Relaxed structures: Ba2AgO3

The amount of Pb in Ba2AgO3 was varied, by putting it in place of one Ag atom in cells of 54 and 30 atoms. In each cell the atoms and the lattice relaxed.

Ba2AgO3 (Immm), relaxed in r2SCAN+rVV10:
{"group": "Immm", "cell": {"a": 3.715, "b": 4.288, "c": 13.478}, "sites": [["Ag", "2a", 0, 0, 0], ["Ba", "4i", 0, 0, 0.3526], ["O", "2d", 0, 0.5, 0], ["O", "4i", 0, 0, 0.1579]]}

Ba2AgO3 (Immm), relaxed in HISS:
{"group": "Immm", "cell": {"a": 3.73, "b": 4.282, "c": 13.464}, "sites": [["Ag", "2a", 0, 0, 0], ["Ba", "4i", 0, 0, 0.3524], ["O", "2d", 0, 0.5, 0], ["O", "4i", 0, 0, 0.1567]]}

Pb substituting for Ag in Ba2AgO3 (Immm), 11.1% Pb, relaxed in r2SCAN:
{"group": "Imm2", "cell": {"a": 12.97, "b": 13.55, "c": 11.292}, "sites": [["Ag", "2b", 0, 0.5, 0.3364], ["Ag", "2b", 0, 0.5, 0.6705], ["Ag", "4c", 0.1641, 0, 0.5007], ["Ag", "4c", 0.1658, 0, 0.166], ["Ag", "4c", 0.1669, 0, 0.8337], ["Ba", "4d", 0, 0.1473, 0], ["Ba", "4d", 0, 0.1478, 0.667], ["Ba", "4d", 0, 0.1482, 0.3325], ["Ba", "8e", 0.1645, 0.3542, 0.166], ["Ba", "8e", 0.1646, 0.3538, 0.5009], ["Ba", "8e", 0.1765, 0.3486, 0.8296], ["O", "2a", 0, 0, 0.1666], ["O", "2a", 0, 0, 0.4977], ["O", "2a", 0, 0, 0.8319], ["O", "4c", 0.1662, 0.5, 0.3347], ["O", "4c", 0.1685, 0.5, 0.6676], ["O", "4c", 0.1687, 0.5, 0.0056], ["O", "4d", 0, 0.3398, 0.0172], ["O", "4d", 0, 0.3403, 0.6667], ["O", "4d", 0, 0.3433, 0.3367], ["O", "8e", 0.1638, 0.1583, 0.4984], ["O", "8e", 0.1667, 0.1577, 0.1679], ["O", "8e", 0.1674, 0.1574, 0.8342], ["Pb", "2b", 0, 0.5, 0.9485]]}

Pb substituting for Ag in Ba2AgO3 (Immm), 11.1% Pb, relaxed in PBEsol:
{"group": "Imm2", "cell": {"a": 12.896, "b": 13.367, "c": 11.178}, "sites": [["Ag", "2b", 0, 0.5, 0.3369], ["Ag", "2b", 0, 0.5, 0.672], ["Ag", "4c", 0.1641, 0, 0.5006], ["Ag", "4c", 0.1658, 0, 0.166], ["Ag", "4c", 0.167, 0, 0.8335], ["Ba", "4d", 0, 0.1469, 0.9998], ["Ba", "4d", 0, 0.1478, 0.6669], ["Ba", "4d", 0, 0.1482, 0.3324], ["Ba", "8e", 0.1644, 0.354, 0.1658], ["Ba", "8e", 0.1644, 0.3538, 0.5009], ["Ba", "8e", 0.1768, 0.3486, 0.8295], ["O", "2a", 0, 0, 0.1667], ["O", "2a", 0, 0, 0.4974], ["O", "2a", 0, 0, 0.8313], ["O", "4c", 0.1661, 0.5, 0.3345], ["O", "4c", 0.1685, 0.5, 0.6676], ["O", "4c", 0.1695, 0.5, 0.0052], ["O", "4d", 0, 0.3386, 0.0183], ["O", "4d", 0, 0.3401, 0.6671], ["O", "4d", 0, 0.343, 0.3369], ["O", "8e", 0.1637, 0.1586, 0.4983], ["O", "8e", 0.1667, 0.158, 0.1679], ["O", "8e", 0.1675, 0.1576, 0.8342], ["Pb", "2b", 0, 0.5, 0.9479]]}

Pb substituting for Ag in Ba2AgO3 (Immm), 11.1% Pb, relaxed in r2SCAN+rVV10:
{"group": "Imm2", "cell": {"a": 12.913, "b": 13.513, "c": 11.191}, "sites": [["Ag", "2b", 0, 0.5, 0.3365], ["Ag", "2b", 0, 0.5, 0.67], ["Ag", "4c", 0.1643, 0, 0.5009], ["Ag", "4c", 0.1658, 0, 0.166], ["Ag", "4c", 0.167, 0, 0.8337], ["Ba", "4d", 0, 0.1472, 0.9999], ["Ba", "4d", 0, 0.1478, 0.667], ["Ba", "4d", 0, 0.1483, 0.3324], ["Ba", "8e", 0.1646, 0.354, 0.1662], ["Ba", "8e", 0.1647, 0.3536, 0.5011], ["Ba", "8e", 0.176, 0.3484, 0.83], ["O", "2a", 0, 0, 0.1668], ["O", "2a", 0, 0, 0.4976], ["O", "2a", 0, 0, 0.8318], ["O", "4c", 0.1662, 0.5, 0.3349], ["O", "4c", 0.1685, 0.5, 0.0059], ["O", "4c", 0.1685, 0.5, 0.6677], ["O", "4d", 0, 0.3394, 0.0158], ["O", "4d", 0, 0.3402, 0.6668], ["O", "4d", 0, 0.3431, 0.3364], ["O", "8e", 0.164, 0.1583, 0.4987], ["O", "8e", 0.1666, 0.1577, 0.1676], ["O", "8e", 0.1674, 0.1574, 0.8341], ["Pb", "2b", 0, 0.5, 0.9473]]}

Pb substituting for Ag in Ba2AgO3 (Immm), 11.1% Pb, relaxed in HSE06:
{"group": "Imm2", "cell": {"a": 12.965, "b": 13.496, "c": 11.305}, "sites": [["Ag", "2b", 0, 0.5, 0.3364], ["Ag", "2b", 0, 0.5, 0.6713], ["Ag", "4c", 0.164, 0, 0.5003], ["Ag", "4c", 0.1654, 0, 0.1659], ["Ag", "4c", 0.1671, 0, 0.834], ["Ba", "4d", 0, 0.1479, 0.9999], ["Ba", "4d", 0, 0.148, 0.6672], ["Ba", "4d", 0, 0.1486, 0.3323], ["Ba", "8e", 0.1641, 0.3537, 0.5011], ["Ba", "8e", 0.1642, 0.3544, 0.1657], ["Ba", "8e", 0.177, 0.3488, 0.8289], ["O", "2a", 0, 0, 0.166], ["O", "2a", 0, 0, 0.497], ["O", "2a", 0, 0, 0.8325], ["O", "4c", 0.1656, 0.5, 0.335], ["O", "4c", 0.168, 0.5, 0.0066], ["O", "4c", 0.1697, 0.5, 0.6674], ["O", "4d", 0, 0.3394, 0.6656], ["O", "4d", 0, 0.3406, 0.0189], ["O", "4d", 0, 0.3439, 0.3369], ["O", "8e", 0.1631, 0.1578, 0.4976], ["O", "8e", 0.1666, 0.1575, 0.1683], ["O", "8e", 0.1673, 0.1572, 0.8344], ["Pb", "2b", 0, 0.5, 0.949]]}

Pb substituting for Ag in Ba2AgO3 (Immm), 11.1% Pb, relaxed in HISS:
{"group": "Imm2", "cell": {"a": 12.883, "b": 13.495, "c": 11.248}, "sites": [["Ag", "2b", 0, 0.5, 0.3363], ["Ag", "2b", 0, 0.5, 0.6709], ["Ag", "4c", 0.1642, 0, 0.5003], ["Ag", "4c", 0.165, 0, 0.166], ["Ag", "4c", 0.1673, 0, 0.8343], ["Ba", "4d", 0, 0.1478, 0.6674], ["Ba", "4d", 0, 0.1481, 0.9998], ["Ba", "4d", 0, 0.1491, 0.3322], ["Ba", "8e", 0.1642, 0.3534, 0.5016], ["Ba", "8e", 0.1644, 0.3542, 0.166], ["Ba", "8e", 0.1758, 0.3487, 0.8292], ["O", "2a", 0, 0, 0.1663], ["O", "2a", 0, 0, 0.4964], ["O", "2a", 0, 0, 0.8332], ["O", "4c", 0.1649, 0.5, 0.3354], ["O", "4c", 0.1668, 0.5, 0.0077], ["O", "4c", 0.1712, 0.5, 0.6674], ["O", "4d", 0, 0.339, 0.6652], ["O", "4d", 0, 0.3415, 0.0167], ["O", "4d", 0, 0.345, 0.3364], ["O", "8e", 0.1633, 0.1565, 0.4978], ["O", "8e", 0.1661, 0.1567, 0.1681], ["O", "8e", 0.1675, 0.1564, 0.8343], ["Pb", "2b", 0, 0.5, 0.9475]]}

Pb substituting for Ag in Ba2AgO3 (Immm), 20% Pb, relaxed in r2SCAN:
30
Lattice="-7.5474 4.3452 0 5.6643 2.1791 -6.7756 -5.6643 -2.1791 -6.7756" pbc="T T T"
Ba -1.888 2.201 -11.581
Ba -5.625 2.067 -11.518
O -0.26 0.011 -11.389
O -9.47 2.199 -8.917
O -5.663 2.188 -8.931
O -1.915 2.159 -8.896
O 1.808 2.166 -8.892
Ba -3.727 0.115 -8.809
Ba -7.567 4.306 -8.773
Ba -3.791 4.376 -8.764
O -5.705 0.026 -6.765
O -1.897 0.065 -6.765
Pb -12.677 2.18 -6.765
Ag -9.497 2.188 -6.765
Ag -5.67 2.215 -6.765
Ag -1.912 2.167 -6.765
Ag 1.839 2.155 -6.765
O -1.925 4.293 -6.765
O 1.881 4.301 -6.765
O -5.68 4.376 -6.765
Ba -7.567 4.306 -4.756
Ba -3.791 4.376 -4.765
Ba -3.727 0.115 -4.72
O -9.47 2.199 -4.612
O -5.663 2.188 -4.598
O -1.915 2.159 -4.633
O 1.808 2.166 -4.637
O -0.26 0.011 -2.14
Ba -5.625 2.067 -2.011
Ba -1.888 2.201 -1.948

Pb substituting for Ag in Ba2AgO3 (Immm), 20% Pb, relaxed in PBEsol:
30
Lattice="-7.4725 4.3216 0 5.6063 2.1641 -6.6877 -5.6063 -2.1641 -6.6877" pbc="T T T"
Ba -5.566 2.049 -11.365
Ba -1.869 2.187 -11.429
O -0.271 0.018 -11.225
O -1.895 2.147 -8.796
O -9.384 2.186 -8.803
O -5.607 2.177 -8.807
O 1.786 2.152 -8.784
Ba -3.681 0.115 -8.693
Ba -7.49 4.287 -8.654
Ba -3.75 4.353 -8.653
O -1.875 0.048 -6.677
O -5.634 0.053 -6.677
Ag 1.814 2.14 -6.677
Pb -12.547 2.169 -6.677
Ag -9.419 2.174 -6.677
Ag -5.609 2.202 -6.677
Ag -1.89 2.153 -6.677
O -5.612 4.332 -6.677
O -1.901 4.273 -6.677
O 1.857 4.289 -6.677
Ba -3.681 0.115 -4.661
Ba -7.49 4.287 -4.699
Ba -3.75 4.353 -4.7
O -1.895 2.147 -4.558
O -9.384 2.186 -4.55
O 1.786 2.152 -4.569
O -5.607 2.177 -4.546
O -0.271 0.018 -2.128
Ba -5.566 2.049 -1.988
Ba -1.869 2.187 -1.924

Pb substituting for Ag in Ba2AgO3 (Immm), 20% Pb, relaxed in r2SCAN+rVV10:
30
Lattice="-7.4799 4.3226 0 5.6115 2.1639 -6.7631 -5.6115 -2.1639 -6.7631" pbc="T T T"
Ba -1.881 2.184 -11.557
Ba -5.586 2.061 -11.49
O -0.232 0.016 -11.359
O -1.895 2.148 -8.889
O -9.383 2.185 -8.899
O -5.612 2.176 -8.905
O 1.798 2.154 -8.876
Ba -3.699 0.108 -8.796
Ba -7.5 4.29 -8.755
Ba -3.757 4.352 -8.749
O -5.663 0.034 -6.752
O -1.882 0.044 -6.752
Ag 1.821 2.144 -6.752
Pb -12.546 2.171 -6.752
Ag -9.404 2.176 -6.752
Ag -5.621 2.2 -6.752
Ag -1.897 2.153 -6.752
O -5.625 4.34 -6.752
O -1.926 4.288 -6.752
O 1.846 4.292 -6.752
Ba -3.757 4.352 -4.755
Ba -3.699 0.108 -4.709
Ba -7.5 4.29 -4.749
O -1.895 2.148 -4.615
O -9.383 2.185 -4.605
O -5.612 2.176 -4.599
O 1.798 2.154 -4.628
O -0.232 0.016 -2.145
Ba -5.586 2.061 -2.014
Ba -1.881 2.184 -1.947
